Relaxed structures: Zr3Pt4

In Zr3Pt4, one Pt atom in 16 (site 1 of 3) was replaced by Al, Co or Pd. All runs used one cell of 28 atoms, in which the atoms and the lattice relaxed.

Zr3Pt4 (R-3), relaxed in r2SCAN (VASP):
{"group": "R-3", "cell": {"a": 12.606, "c": 5.552}, "sites": [["Pt", "3a", 0, 0, 0], ["Pt", "3b", 0, 0, 0.5], ["Pt", "18f", 0.054, 0.7837, 0.7104], ["Zr", "18f", 0.0432, 0.8273, 0.2273]]}

Zr3Pt4 (R-3), relaxed in PBEsol (Quantum ESPRESSO):
{"group": "R-3", "cell": {"a": 12.497, "c": 5.505}, "sites": [["Pt", "3a", 0, 0, 0], ["Pt", "3b", 0, 0, 0.5], ["Pt", "18f", 0.0541, 0.7841, 0.7108], ["Zr", "18f", 0.0437, 0.8277, 0.2274]]}

Al substituting for Pt (site 1 of 3) in Zr3Pt4 (R-3), 1 in 16, relaxed in r2SCAN (VASP):
{"group": "R-3", "cell": {"a": 12.698, "c": 10.978}, "sites": [["Al", "3a", 0, 0, 0], ["Pt", "3b", 0, 0, 0.5], ["Pt", "6c", 0, 0, 0.2292], ["Pt", "18f", 0.0461, 0.268, 0.6361], ["Pt", "18f", 0.0526, 0.2611, 0.1363], ["Zr", "18f", 0.0388, 0.2118, 0.3832], ["Zr", "18f", 0.0444, 0.2235, 0.8794]]}

Al substituting for Pt (site 1 of 3) in Zr3Pt4 (R-3), 1 in 16, relaxed in PBEsol (Quantum ESPRESSO):
{"group": "R-3", "cell": {"a": 12.579, "c": 10.901}, "sites": [["Al", "3a", 0, 0, 0], ["Pt", "3b", 0, 0, 0.5], ["Pt", "6c", 0, 0, 0.2329], ["Pt", "18f", 0.0473, 0.2685, 0.637], ["Pt", "18f", 0.0534, 0.2622, 0.1374], ["Zr", "18f", 0.0397, 0.2123, 0.3834], ["Zr", "18f", 0.0454, 0.2234, 0.88]]}

Co substituting for Pt (site 1 of 3) in Zr3Pt4 (R-3), 1 in 16, relaxed in r2SCAN (VASP):
{"group": "R-3", "cell": {"a": 12.547, "c": 11.077}, "sites": [["Co", "3a", 0, 0, 0], ["Pt", "3b", 0, 0, 0.5], ["Pt", "6c", 0, 0, 0.2442], ["Pt", "18f", 0.0528, 0.2681, 0.1443], ["Pt", "18f", 0.0534, 0.2697, 0.6442], ["Zr", "18f", 0.043, 0.2162, 0.387], ["Zr", "18f", 0.0431, 0.211, 0.8889]]}

Co substituting for Pt (site 1 of 3) in Zr3Pt4 (R-3), 1 in 16, relaxed in PBEsol (Quantum ESPRESSO):
{"group": "R-3", "cell": {"a": 12.441, "c": 10.983}, "sites": [["Co", "3a", 0, 0, 0], ["Pt", "3b", 0, 0, 0.5], ["Pt", "6c", 0, 0, 0.2445], ["Pt", "18f", 0.0531, 0.2684, 0.1448], ["Pt", "18f", 0.0541, 0.2698, 0.6447], ["Zr", "18f", 0.0436, 0.2112, 0.8892], ["Zr", "18f", 0.0437, 0.2164, 0.3871]]}

Pd substituting for Pt (site 1 of 3) in Zr3Pt4 (R-3), 1 in 16, relaxed in r2SCAN (VASP):
{"group": "R-3", "cell": {"a": 12.607, "c": 11.087}, "sites": [["Pd", "3a", 0, 0, 0], ["Pt", "3b", 0, 0, 0.5], ["Pt", "6c", 0, 0, 0.2485], ["Pt", "18f", 0.0522, 0.2692, 0.6426], ["Pt", "18f", 0.0528, 0.2679, 0.1425], ["Zr", "18f", 0.0424, 0.2153, 0.3851], ["Zr", "18f", 0.0431, 0.2167, 0.8849]]}

Pd substituting for Pt (site 1 of 3) in Zr3Pt4 (R-3), 1 in 16, relaxed in PBEsol (Quantum ESPRESSO):
{"group": "R-3", "cell": {"a": 12.497, "c": 10.996}, "sites": [["Pd", "3a", 0, 0, 0], ["Pt", "3b", 0, 0, 0.5], ["Pt", "6c", 0, 0, 0.2487], ["Pt", "18f", 0.0527, 0.2693, 0.643], ["Pt", "18f", 0.0532, 0.2681, 0.1429], ["Zr", "18f", 0.0431, 0.2155, 0.3853], ["Zr", "18f", 0.0438, 0.2167, 0.8851]]}
